Relaxed structures from a DFT study of these cases:
- the reaction Ti(hfac)3* + F* + Hhfac(g) → Ti(hfac)4* + HF(g) at a top Ti atom (originally bonded to 4 O and 2 F) on fluorinated anatase TiO2(101), with 10.3 F per nm²
- the reaction Ti(hfac)4* → Ti vacancy + Ti(hfac)4(g) at a top Ti atom (originally bonded to 4 O and 2 F) on fluorinated anatase TiO2(101), with 10.3 F per nm²
- the reaction Ti* + 4 F* → Ti vacancy + TiF4(g) at a top Ti atom (originally bonded to 4 O and 2 F) on fluorinated anatase TiO2(101), with 10.3 F per nm²
- the reaction Ti* + 4 F* + 4 Hhfac(g) → Ti vacancy + Ti(hfac)4(g) + 4 HF(g) at a top Ti atom (originally bonded to 4 O and 2 F) on fluorinated anatase TiO2(101), with 10.3 F per nm²
- a top Ti atom (originally bonded to 4 O and 2 F) carrying 3 hfac (the surface has 3 F fewer) on fluorinated anatase TiO2(101), with 10.3 F per nm²
- a top Ti atom (originally bonded to 4 O and 2 F) carrying 4 hfac (the surface has 4 F fewer) on fluorinated anatase TiO2(101), with 10.3 F per nm²

They can include metastable forms and reference structures, such as a clean host or a free molecule. Learned potentials proposed many of the starting structures, and made any amorphous part.

A slab (C20F44H4O92Ti48), relaxed in r2SCAN+rVV10 with the first 42 atoms held:
208
Lattice="11.3252 0 0 0 10.2475 0 0 0 35" pbc="T T F"
F 3.767 3.546 6.002
F 7.538 3.544 6.002
F 11.314 3.545 6
F 1.879 8.669 6.002
F 5.65 8.667 6.001
F 9.429 8.669 6.001
F 3.764 1.224 7.089
F 7.542 1.224 7.09
F 11.317 1.224 7.089
F 1.877 6.347 7.089
F 5.652 6.347 7.089
F 9.429 6.348 7.089
Ti 3.766 3.128 7.697
Ti 7.542 3.128 7.697
Ti 11.317 3.127 7.695
Ti 1.878 8.25 7.697
Ti 5.652 8.25 7.697
Ti 9.428 8.251 7.696
O 1.878 3.411 7.979
O 5.653 3.412 7.981
O 9.428 3.411 7.98
O 3.765 8.535 7.982
O 7.541 8.535 7.98
O 11.316 8.536 7.98
O 3.765 4.921 8.495
O 7.541 4.921 8.493
O 11.316 4.92 8.493
O 1.878 10.044 8.495
O 5.653 10.044 8.493
O 9.428 10.045 8.494
Ti 3.766 0.142 8.724
Ti 7.541 0.141 8.724
Ti 11.317 0.142 8.724
Ti 1.879 5.265 8.725
Ti 5.654 5.265 8.725
Ti 9.43 5.266 8.725
O 3.767 1.957 9.402
O 7.542 1.957 9.403
O 11.316 1.958 9.403
O 1.879 7.081 9.402
O 5.655 7.081 9.403
O 9.43 7.081 9.403
O 1.877 4.922 10.567
O 5.654 4.923 10.566
O 9.425 4.924 10.567
O 3.768 10.046 10.568
O 7.541 10.044 10.561
O 11.317 10.049 10.565
Ti 3.767 1.683 11.268
Ti 7.545 1.66 11.28
Ti 11.307 1.695 11.267
Ti 1.88 6.792 11.269
Ti 5.671 6.814 11.276
Ti 9.417 6.786 11.27
O 1.878 2.026 11.461
O 5.65 2.027 11.464
O 9.428 2.024 11.466
O 3.767 7.148 11.461
O 7.545 7.145 11.464
O 11.318 7.147 11.462
O 3.766 3.503 12.031
O 7.539 3.503 12.036
O 11.314 3.506 12.027
O 1.88 8.624 12.026
O 5.655 8.628 12.028
O 9.431 8.628 12.027
Ti 1.878 3.853 12.219
Ti 5.659 3.872 12.182
Ti 9.422 3.864 12.243
Ti 3.766 8.975 12.19
Ti 7.55 9.007 12.24
Ti 11.311 8.981 12.175
O 3.75 0.575 12.908
O 7.543 0.58 12.903
O 11.321 0.588 12.904
O 1.886 5.699 12.913
O 5.657 5.711 12.907
O 9.432 5.703 12.914
O 1.865 3.53 14.092
O 9.43 3.546 14.104
O 5.65 3.558 14.081
O 3.775 8.655 14.09
O 7.542 8.67 14.092
O 11.32 8.672 14.07
Ti 3.762 0.28 14.772
Ti 11.297 0.313 14.767
Ti 1.887 5.368 14.788
Ti 5.689 5.422 14.8
Ti 9.401 5.367 14.811
Ti 7.548 0.232 14.852
O 5.646 0.633 14.947
O 1.876 0.611 14.989
O 9.43 0.636 14.968
O 11.319 5.734 14.97
O 3.775 5.753 14.96
O 7.544 5.765 14.952
O 3.761 2.107 15.491
O 11.323 2.109 15.544
O 1.882 7.219 15.519
O 9.436 7.231 15.538
O 7.531 2.108 15.555
Ti 5.668 2.483 15.627
O 5.653 7.23 15.566
Ti 11.307 7.575 15.605
Ti 1.889 2.438 15.748
Ti 3.764 7.57 15.669
Ti 9.421 2.458 15.81
Ti 7.554 7.623 15.798
O 1.947 4.3 16.431
O 5.695 4.326 16.438
O 3.746 9.425 16.442
O 11.298 9.434 16.416
O 7.536 9.468 16.439
O 9.371 4.325 16.459
O 5.549 2.079 17.523
O 0.015 7.239 17.536
O 1.913 2.111 17.629
O 9.447 2.085 17.6
O 3.74 7.223 17.617
O 7.559 7.297 17.609
Ti 11.278 9.155 18.232
Ti 1.898 3.972 18.29
Ti 5.763 4.127 18.32
O 0.05 4.338 18.343
Ti 3.751 9.092 18.264
Ti 9.323 4.091 18.368
Ti 7.522 8.882 18.44
O 5.632 9.443 18.445
O 3.757 4.319 18.519
O 1.866 9.431 18.499
O 9.402 9.439 18.501
O 7.535 3.923 18.551
O 11.306 0.661 19.005
Ti 5.657 1.071 18.96
Ti 11.314 6.137 18.987
O 7.491 0.772 19.086
O 5.607 5.77 19.095
O 3.758 0.627 19.157
Ti 9.354 1.003 19.229
O 1.878 5.744 19.22
O 9.553 5.73 19.158
Ti 3.829 6.131 19.177
Ti 1.857 0.97 19.287
F 5.53 2.773 19.914
F 1.861 2.868 19.934
F 9.652 2.87 19.885
F 3.742 7.979 19.919
F 11.316 7.96 19.869
F 7.499 8.384 20.154
F 1.745 0.579 21.027
F 9.379 0.604 20.987
F 5.722 0.332 21.183
O 3.842 5.731 21.268
F 11.29 5.762 21.296
F 8.912 4.616 21.626
F 3.928 9.575 21.928
C 4.247 4.935 22.121
F 1.433 7.129 22.142
C 4.888 0.16 22.264
C 5.554 4.433 22.328
C 0.232 6.614 22.334
F 7.761 2.948 22.378
C 6.742 5.109 22.353
O 6.916 6.378 22.353
F 2.051 4.077 22.487
C 8.007 4.254 22.519
C 10.47 7.665 22.535
F 4.371 1.346 22.556
H 5.599 3.391 22.613
O 9.3 7.169 22.571
H 0.506 9.32 22.692
C 10.823 8.959 22.835
F 10.94 1.636 22.994
O 6.246 8.707 23.023
C 3.163 4.444 23.113
C 9.826 9.79 23.348
F 0.238 5.855 23.431
C 5.741 9.816 23.375
O 8.636 9.459 23.568
F 8.556 4.436 23.748
Ti 7.728 7.609 23.664
C 10.24 0.931 23.872
F 3.573 3.426 23.881
F 2.886 5.474 23.933
F 9.183 1.635 24.267
C 5.863 0.192 24.595
H 5.372 1.131 24.791
O 6.77 6.239 24.825
F 11.023 0.726 24.957
O 9.204 7.273 25.036
O 7.155 8.668 25.477
F 6.115 3.582 25.579
C 6.56 9.757 25.601
C 7.053 5.702 25.929
C 9.205 6.708 26.16
F 4.782 5.143 26.277
F 0.213 6.398 26.297
C 6.019 4.661 26.378
C 8.194 5.914 26.687
C 10.502 6.933 26.949
C 6.644 0.119 27.009
F 10.722 8.245 27.084
F 7.866 0.644 27.184
F 5.744 1.09 27.197
F 6.219 4.261 27.637
H 8.322 5.423 27.637
F 6.454 9.43 27.941
F 10.447 6.389 28.17

A slab (C20F44H4O92Ti48), relaxed in r2SCAN+rVV10 with the first 42 atoms held:
208
Lattice="11.3252 0 0 0 10.2475 0 0 0 35" pbc="T T F"
F 3.767 3.546 6.002
F 7.538 3.544 6.002
F 11.314 3.545 6
F 1.879 8.669 6.002
F 5.65 8.667 6.001
F 9.429 8.669 6.001
F 3.764 1.224 7.089
F 7.542 1.224 7.09
F 11.317 1.224 7.089
F 1.877 6.347 7.089
F 5.652 6.347 7.089
F 9.429 6.348 7.089
Ti 3.766 3.128 7.697
Ti 7.542 3.128 7.697
Ti 11.317 3.127 7.695
Ti 1.878 8.25 7.697
Ti 5.652 8.25 7.697
Ti 9.428 8.251 7.696
O 1.878 3.411 7.979
O 5.653 3.412 7.981
O 9.428 3.411 7.98
O 3.765 8.535 7.982
O 7.541 8.535 7.98
O 11.316 8.536 7.98
O 3.765 4.921 8.495
O 7.541 4.921 8.493
O 11.316 4.92 8.493
O 1.878 10.044 8.495
O 5.653 10.044 8.493
O 9.428 10.045 8.494
Ti 3.766 0.142 8.724
Ti 7.541 0.141 8.724
Ti 11.317 0.142 8.724
Ti 1.879 5.265 8.725
Ti 5.654 5.265 8.725
Ti 9.43 5.266 8.725
O 3.767 1.957 9.402
O 7.542 1.957 9.403
O 11.316 1.958 9.403
O 1.879 7.081 9.402
O 5.655 7.081 9.403
O 9.43 7.081 9.403
O 1.877 4.92 10.561
O 5.659 4.923 10.568
O 9.425 4.922 10.568
O 3.769 10.048 10.564
O 11.313 10.048 10.565
O 7.54 10.05 10.571
Ti 3.777 1.697 11.269
Ti 7.542 1.674 11.268
Ti 11.305 1.696 11.269
Ti 1.878 6.795 11.272
Ti 5.665 6.784 11.272
Ti 9.417 6.784 11.273
O 1.878 2.024 11.455
O 5.657 2.025 11.466
O 9.426 2.025 11.466
O 3.768 7.148 11.46
O 7.541 7.147 11.471
O 11.314 7.148 11.461
O 3.771 3.506 12.024
O 7.542 3.504 12.042
O 11.312 3.505 12.027
O 1.879 8.625 12.021
O 5.656 8.626 12.03
O 9.426 8.626 12.028
Ti 1.878 3.852 12.198
Ti 5.663 3.865 12.245
Ti 9.421 3.867 12.246
Ti 3.773 8.983 12.169
Ti 7.541 8.99 12.238
Ti 11.309 8.982 12.171
O 3.77 0.589 12.904
O 7.544 0.592 12.917
O 11.311 0.588 12.905
O 1.879 5.694 12.9
O 5.657 5.702 12.912
O 9.424 5.702 12.912
O 1.88 3.515 14.065
O 5.657 3.545 14.111
O 9.427 3.546 14.115
O 3.773 8.675 14.066
O 7.543 8.691 14.109
O 11.306 8.672 14.066
Ti 3.788 0.315 14.769
Ti 7.543 0.286 14.802
Ti 11.295 0.311 14.77
Ti 1.877 5.359 14.784
Ti 5.681 5.362 14.815
Ti 9.401 5.364 14.82
O 3.773 5.739 14.947
O 11.309 5.739 14.946
O 1.879 0.606 14.977
O 5.66 0.641 14.984
O 9.425 0.64 14.993
O 7.54 5.771 14.95
O 3.766 2.109 15.525
O 11.316 2.108 15.527
O 1.878 7.22 15.474
O 5.652 7.23 15.547
O 9.429 7.231 15.545
O 7.543 2.111 15.596
Ti 3.774 7.574 15.587
Ti 11.309 7.573 15.594
Ti 1.878 2.444 15.701
Ti 5.664 2.471 15.827
Ti 9.42 2.478 15.829
Ti 7.541 7.595 15.773
O 1.873 4.284 16.386
O 3.802 9.428 16.422
O 11.29 9.422 16.418
O 5.711 4.343 16.465
O 9.372 4.35 16.47
O 7.536 9.473 16.464
O 0.039 7.219 17.53
O 3.708 7.226 17.52
O 1.879 2.096 17.601
O 5.587 2.136 17.631
O 9.501 2.151 17.638
O 7.548 7.313 17.616
Ti 3.791 9.126 18.235
Ti 11.294 9.128 18.235
Ti 1.875 3.882 18.267
O 0.071 4.37 18.276
O 3.681 4.357 18.265
Ti 7.545 8.97 18.278
Ti 5.745 4.102 18.385
Ti 9.336 4.114 18.4
O 7.541 4.083 18.524
O 1.882 9.392 18.457
O 5.669 9.414 18.545
O 9.418 9.425 18.529
O 0.003 0.646 18.994
O 3.759 0.64 19.008
O 7.544 0.811 19.022
Ti 0.049 6.138 19.001
Ti 3.708 6.13 18.972
Ti 9.389 1.021 19.244
Ti 1.88 0.918 19.259
Ti 5.698 1.013 19.254
O 5.418 5.693 19.278
O 9.667 5.692 19.326
O 1.882 5.67 19.4
F 1.88 2.806 19.926
F 5.475 2.906 19.919
F 9.59 2.915 19.929
F 0.046 7.939 19.875
F 3.711 7.907 19.884
O 7.554 8.487 20.308
F 7.5 5.947 20.752
F 1.867 0.413 20.962
F 5.647 0.619 20.993
F 9.461 0.633 20.986
C 7.392 8.185 21.499
C 7.144 6.686 21.779
F 0.545 6.307 22.05
F 5.824 6.507 22.01
F 2.169 4.871 22.199
H 7.94 10.064 22.321
F 6.3 3.848 22.451
C 7.499 9.108 22.571
H 1.283 8.585 22.688
F 7.845 6.263 22.838
C 1.503 5.821 22.854
F 3.482 1.186 23.008
C 2.184 8.254 23.184
C 2.464 6.909 23.346
F 1.45 0.65 23.567
C 6.386 3.438 23.715
C 3.098 9.181 23.688
C 2.736 0.426 23.799
F 6.002 2.16 23.764
F 0.906 5.26 23.914
C 7.117 8.888 23.871
O 3.464 6.416 23.958
F 7.663 3.517 24.103
O 4.231 8.907 24.168
O 6.46 7.886 24.323
F 8.252 0.657 24.482
C 5.515 4.318 24.627
O 5.811 5.546 24.594
C 7.54 9.885 24.956
F 2.987 0.798 25.079
Ti 4.846 7.223 25.146
H 4.351 2.681 25.4
C 4.548 3.739 25.433
F 6.469 0.133 25.601
F 8.292 9.238 25.861
O 3.114 7.962 26.099
C 3.964 4.558 26.393
O 4.136 5.797 26.517
F 0.897 9.364 26.616
O 5.676 7.89 26.808
F 1.775 4.381 27.218
C 2.935 8.365 27.268
F 3.026 2.622 27.427
C 3.025 3.959 27.448
C 1.466 8.668 27.6
F 0.803 7.513 27.74
C 5.232 8.277 27.932
C 3.914 8.529 28.252
F 7.12 9.512 28.597
F 3.382 4.36 28.673
F 1.345 9.363 28.737
C 6.334 8.499 28.973
F 7.084 7.4 29.086
H 3.648 8.886 29.232
F 5.828 8.787 30.178

A slab (C20F44H4O92Ti48), relaxed in r2SCAN+rVV10 with the first 42 atoms held:
208
Lattice="11.3252 0 0 0 10.2475 0 0 0 35" pbc="T T F"
F 3.767 3.546 6.002
F 7.538 3.544 6.002
F 11.314 3.545 6
F 1.879 8.669 6.002
F 5.65 8.667 6.001
F 9.429 8.669 6.001
F 3.764 1.224 7.089
F 7.542 1.224 7.09
F 11.317 1.224 7.089
F 1.877 6.347 7.089
F 5.652 6.347 7.089
F 9.429 6.348 7.089
Ti 3.766 3.128 7.697
Ti 7.542 3.128 7.697
Ti 11.317 3.127 7.695
Ti 1.878 8.25 7.697
Ti 5.652 8.25 7.697
Ti 9.428 8.251 7.696
O 1.878 3.411 7.979
O 5.653 3.412 7.981
O 9.428 3.411 7.98
O 3.765 8.535 7.982
O 7.541 8.535 7.98
O 11.316 8.536 7.98
O 3.765 4.921 8.495
O 7.541 4.921 8.493
O 11.316 4.92 8.493
O 1.878 10.044 8.495
O 5.653 10.044 8.493
O 9.428 10.045 8.494
Ti 3.766 0.142 8.724
Ti 7.541 0.141 8.724
Ti 11.317 0.142 8.724
Ti 1.879 5.265 8.725
Ti 5.654 5.265 8.725
Ti 9.43 5.266 8.725
O 3.767 1.957 9.402
O 7.542 1.957 9.403
O 11.316 1.958 9.403
O 1.879 7.081 9.402
O 5.655 7.081 9.403
O 9.43 7.081 9.403
O 1.878 4.921 10.564
O 5.656 4.922 10.566
O 9.425 4.922 10.568
O 3.768 10.048 10.566
O 7.54 10.045 10.562
O 11.316 10.048 10.566
Ti 3.773 1.694 11.27
Ti 7.543 1.659 11.28
Ti 11.307 1.691 11.268
Ti 1.877 6.793 11.271
Ti 5.672 6.807 11.28
Ti 9.414 6.787 11.27
O 1.878 2.026 11.457
O 5.653 2.027 11.463
O 9.428 2.024 11.468
O 3.766 7.15 11.462
O 7.542 7.143 11.465
O 11.315 7.146 11.463
O 3.77 3.506 12.026
O 7.539 3.503 12.038
O 11.314 3.504 12.03
O 1.878 8.624 12.026
O 5.654 8.628 12.029
O 9.429 8.628 12.024
Ti 1.876 3.852 12.208
Ti 5.663 3.879 12.192
Ti 9.421 3.862 12.243
Ti 3.766 8.983 12.17
Ti 7.547 9.009 12.244
Ti 11.308 8.979 12.177
O 3.757 0.586 12.906
O 7.542 0.579 12.907
O 11.321 0.584 12.906
O 1.879 5.694 12.907
O 5.655 5.703 12.911
O 9.426 5.704 12.914
O 1.881 3.519 14.081
O 5.653 3.546 14.089
O 9.426 3.546 14.108
O 3.773 8.672 14.072
O 7.548 8.668 14.097
O 11.305 8.665 14.075
Ti 3.774 0.304 14.773
Ti 11.295 0.3 14.768
Ti 1.875 5.358 14.787
Ti 5.692 5.401 14.823
Ti 9.4 5.368 14.807
Ti 7.547 0.229 14.861
O 11.31 5.747 14.947
O 1.876 0.607 14.985
O 5.651 0.638 14.959
O 9.43 0.633 14.974
O 3.766 5.734 14.965
O 7.547 5.762 14.956
O 3.763 2.111 15.512
O 11.319 2.101 15.537
O 1.881 7.221 15.49
O 5.65 7.229 15.529
O 7.537 2.106 15.572
O 9.434 7.224 15.581
Ti 3.761 7.575 15.597
Ti 11.306 7.571 15.62
Ti 1.876 2.438 15.727
Ti 5.678 2.499 15.661
Ti 9.424 2.456 15.816
Ti 7.547 7.62 15.802
O 1.83 4.288 16.413
O 3.763 9.425 16.436
O 11.3 9.423 16.425
O 7.546 9.461 16.444
O 5.712 4.324 16.45
O 9.399 4.325 16.46
O 3.752 7.215 17.536
O 1.905 2.097 17.624
O 5.572 2.072 17.558
O 9.465 2.102 17.614
O 0.086 7.223 17.559
O 7.495 7.287 17.614
Ti 11.284 9.142 18.243
Ti 1.881 3.909 18.279
O 3.709 4.347 18.263
Ti 3.767 9.103 18.255
Ti 5.744 4.106 18.387
Ti 9.324 4.105 18.359
O 0.053 4.338 18.413
O 7.521 3.981 18.501
Ti 7.533 8.869 18.454
O 1.884 9.413 18.495
O 5.647 9.437 18.472
O 9.415 9.437 18.504
O -0.001 0.658 19.009
Ti 5.681 1.061 19
Ti 3.729 6.118 18.994
Ti 11.311 6.143 19.036
O 3.774 0.609 19.142
O 7.51 0.772 19.105
O 9.553 5.787 19.074
Ti 9.375 1.01 19.247
Ti 1.871 0.94 19.305
O 5.455 5.636 19.347
O 1.912 5.689 19.342
F 1.938 2.836 19.938
F 5.468 2.798 19.911
F 9.588 2.901 19.901
F 3.728 7.891 19.88
F 0.007 7.963 19.886
F 7.53 8.356 20.151
F 1.794 0.511 21.021
F 9.447 0.611 20.989
F 5.823 0.458 21.247
F 8.199 4.921 21.167
F 11.155 5.727 21.303
F 7.351 3.114 22.019
F 4.078 9.606 21.951
F 1.435 6.952 22.14
C 4.993 0.226 22.333
C 7.714 4.378 22.281
C 0.228 6.48 22.401
F 4.416 1.381 22.634
C 10.518 7.556 22.729
H 0.576 9.197 22.672
C 6.574 5.227 22.829
F 0.023 1.406 22.944
O 6.853 6.486 22.894
O 9.355 7.072 22.902
C 10.903 8.863 22.912
H 5.317 3.574 23.078
O 6.448 8.847 23.104
F 8.712 4.335 23.186
C 5.423 4.637 23.235
F 2.569 3.915 23.326
F 0.295 5.623 23.409
C 9.946 9.768 23.394
C 5.851 9.89 23.457
C 10.377 0.956 23.732
F 9.349 1.792 23.69
O 8.762 9.499 23.698
C 4.374 5.338 23.938
Ti 7.831 7.67 24.018
O 4.298 6.522 24.192
C 3.232 4.389 24.401
C 5.849 0.225 24.718
H 5.314 1.141 24.912
F 10.847 0.936 25
F 3.725 3.317 25.062
F 2.366 4.999 25.199
O 7.403 6.105 25.228
O 9.448 7.717 25.347
O 7.07 8.666 25.643
C 6.464 9.768 25.745
F 7.297 3.376 25.887
F 0.728 7.38 26.199
C 7.879 5.618 26.291
C 9.726 7.104 26.404
C 7.114 4.375 26.767
F 5.806 4.63 26.838
C 8.999 6.06 26.972
C 11.037 7.579 27.048
C 6.431 0.071 27.176
F 5.69 1.179 27.276
F 10.965 8.886 27.318
F 7.68 0.367 27.562
H 9.33 5.578 27.876
F 7.529 3.955 27.966
F 5.939 9.405 28.017
F 11.305 6.928 28.185

A slab (C20F44H4O92Ti48), relaxed in r2SCAN+rVV10 with the first 42 atoms held:
208
Lattice="11.3252 0 0 0 10.2475 0 0 0 35" pbc="T T F"
F 3.767 3.546 6.002
F 7.538 3.544 6.002
F 11.314 3.545 6
F 1.879 8.669 6.002
F 5.65 8.667 6.001
F 9.429 8.669 6.001
F 3.764 1.224 7.089
F 7.542 1.224 7.09
F 11.317 1.224 7.089
F 1.877 6.347 7.089
F 5.652 6.347 7.089
F 9.429 6.348 7.089
Ti 3.766 3.128 7.697
Ti 7.542 3.128 7.697
Ti 11.317 3.127 7.695
Ti 1.878 8.25 7.697
Ti 5.652 8.25 7.697
Ti 9.428 8.251 7.696
O 1.878 3.411 7.979
O 5.653 3.412 7.981
O 9.428 3.411 7.98
O 3.765 8.535 7.982
O 7.541 8.535 7.98
O 11.316 8.536 7.98
O 3.765 4.921 8.495
O 7.541 4.921 8.493
O 11.316 4.92 8.493
O 1.878 10.044 8.495
O 5.653 10.044 8.493
O 9.428 10.045 8.494
Ti 3.766 0.142 8.724
Ti 7.541 0.141 8.724
Ti 11.317 0.142 8.724
Ti 1.879 5.265 8.725
Ti 5.654 5.265 8.725
Ti 9.43 5.266 8.725
O 3.767 1.957 9.402
O 7.542 1.957 9.403
O 11.316 1.958 9.403
O 1.879 7.081 9.402
O 5.655 7.081 9.403
O 9.43 7.081 9.403
O 1.878 4.924 10.564
O 5.655 4.925 10.565
O 9.425 4.925 10.565
O 3.77 10.045 10.568
O 7.54 10.045 10.571
O 11.313 10.047 10.564
Ti 3.768 1.675 11.267
Ti 7.546 1.664 11.273
Ti 11.308 1.694 11.268
Ti 1.881 6.796 11.267
Ti 5.665 6.813 11.275
Ti 9.418 6.789 11.271
O 1.88 2.023 11.461
O 5.653 2.021 11.467
O 9.427 2.02 11.467
O 3.768 7.15 11.46
O 7.542 7.153 11.465
O 11.315 7.151 11.46
O 3.769 3.502 12.023
O 7.539 3.503 12.025
O 11.314 3.506 12.019
O 1.879 8.626 12.027
O 5.656 8.628 12.04
O 9.427 8.628 12.038
Ti 1.88 3.852 12.213
Ti 5.658 3.87 12.182
Ti 9.422 3.864 12.236
Ti 3.765 8.976 12.21
Ti 7.547 8.997 12.246
Ti 11.312 8.982 12.178
O 3.756 0.573 12.91
O 7.547 0.581 12.919
O 11.32 0.589 12.903
O 1.886 5.705 12.903
O 5.659 5.713 12.904
O 9.42 5.707 12.908
O 1.868 3.538 14.078
O 5.659 3.559 14.072
O 9.428 3.551 14.094
O 3.773 8.654 14.097
O 7.538 8.678 14.124
O 11.316 8.672 14.068
Ti 3.768 0.269 14.779
Ti 7.554 0.252 14.826
Ti 11.302 0.314 14.768
Ti 1.886 5.379 14.778
Ti 5.68 5.422 14.796
Ti 9.4 5.373 14.807
O 1.879 0.603 14.991
O 5.655 0.622 14.954
O 9.428 0.63 14.977
O 11.313 5.744 14.951
O 3.775 5.764 14.952
O 7.538 5.776 14.964
O 3.767 2.108 15.471
O 7.535 2.112 15.538
O 11.324 2.114 15.524
O 1.878 7.224 15.526
O 9.424 7.234 15.544
Ti 5.665 2.48 15.628
O 5.658 7.228 15.589
Ti 11.305 7.576 15.61
Ti 1.893 2.44 15.734
Ti 3.762 7.565 15.711
Ti 9.425 2.469 15.803
Ti 7.551 7.612 15.815
O 1.941 4.312 16.407
O 5.672 4.317 16.419
O 9.373 4.336 16.442
O 3.776 9.429 16.449
O 11.289 9.435 16.409
O 7.544 9.474 16.494
O 5.571 2.062 17.512
O 11.308 7.244 17.527
O 1.925 2.127 17.592
O 9.448 2.104 17.588
O 3.734 7.234 17.62
O 7.568 7.323 17.66
Ti 11.297 9.164 18.229
Ti 1.888 3.995 18.264
Ti 5.747 4.134 18.306
O 0.034 4.352 18.331
Ti 3.756 9.081 18.275
Ti 9.311 4.12 18.364
Ti 7.537 8.951 18.364
O 7.525 3.946 18.519
O 3.751 4.303 18.528
O 1.877 9.43 18.48
O 5.653 9.437 18.492
O 9.403 9.427 18.562
O 11.318 0.688 18.917
Ti 5.661 1.083 18.976
O 5.6 5.789 19.032
Ti 11.302 6.145 18.988
O 3.757 0.647 19.115
O 7.512 0.786 19.104
O 1.877 5.77 19.132
Ti 9.378 1.038 19.218
O 9.536 5.75 19.158
Ti 3.821 6.101 19.232
Ti 1.867 0.987 19.26
F 0.069 7.976 19.844
F 5.532 2.804 19.882
F 1.829 2.879 19.892
F 9.626 2.928 19.873
F 3.753 7.969 19.923
F 7.478 8.476 20.371
F 1.715 0.593 20.979
F 9.561 0.699 20.956
F 5.635 0.414 21.079
O 3.793 5.639 21.203
F 0.102 5.722 21.207
O 6.862 6.199 21.633
O 9.477 7.362 21.793
F 3.895 9.584 21.874
F 7.77 2.922 21.975
F 9.041 4.678 22.001
C 4.191 4.86 22.1
C 6.68 5.02 22.056
C 4.783 0.248 22.192
F 1.548 7.053 22.16
C 5.483 4.394 22.336
C 0.317 6.589 22.267
C 10.591 7.684 22.311
Ti 7.666 7.876 22.276
F 4.188 1.408 22.379
F 2.03 3.914 22.397
C 7.905 4.169 22.453
H 5.562 3.482 22.911
O 6.253 8.911 22.92
O 8.639 9.545 22.948
C 10.885 8.84 22.988
C 3.092 4.355 23.071
F 11.13 1.49 23.237
C 9.844 9.744 23.215
H 0.564 9.049 23.328
C 5.718 10.028 23.282
F 0.195 5.847 23.358
F 7.979 4.083 23.792
C 10.197 0.819 23.917
F 3.526 3.367 23.867
F 2.71 5.355 23.867
O 5.07 6.803 23.93
O 7.952 7.034 23.922
F 9.13 1.596 24.067
C 5.885 0.536 24.393
H 5.281 1.431 24.468
F 10.693 0.538 25.133
C 5.269 6.903 25.125
C 7.727 6.811 25.179
F 3.032 7.7 25.345
C 6.814 0.263 25.471
F 9.644 5.515 25.606
O 7.551 9.557 25.58
F 9.861 7.664 25.722
C 6.527 6.733 25.806
F 6.934 2.58 26.037
C 9.023 6.648 25.973
C 4.074 7.259 26.047
C 6.813 1.35 26.578
F 3.689 6.182 26.752
H 6.527 6.639 26.883
F 4.421 8.221 26.923
F 5.644 1.319 27.245
F 8.811 6.596 27.289
F 7.801 1.171 27.44
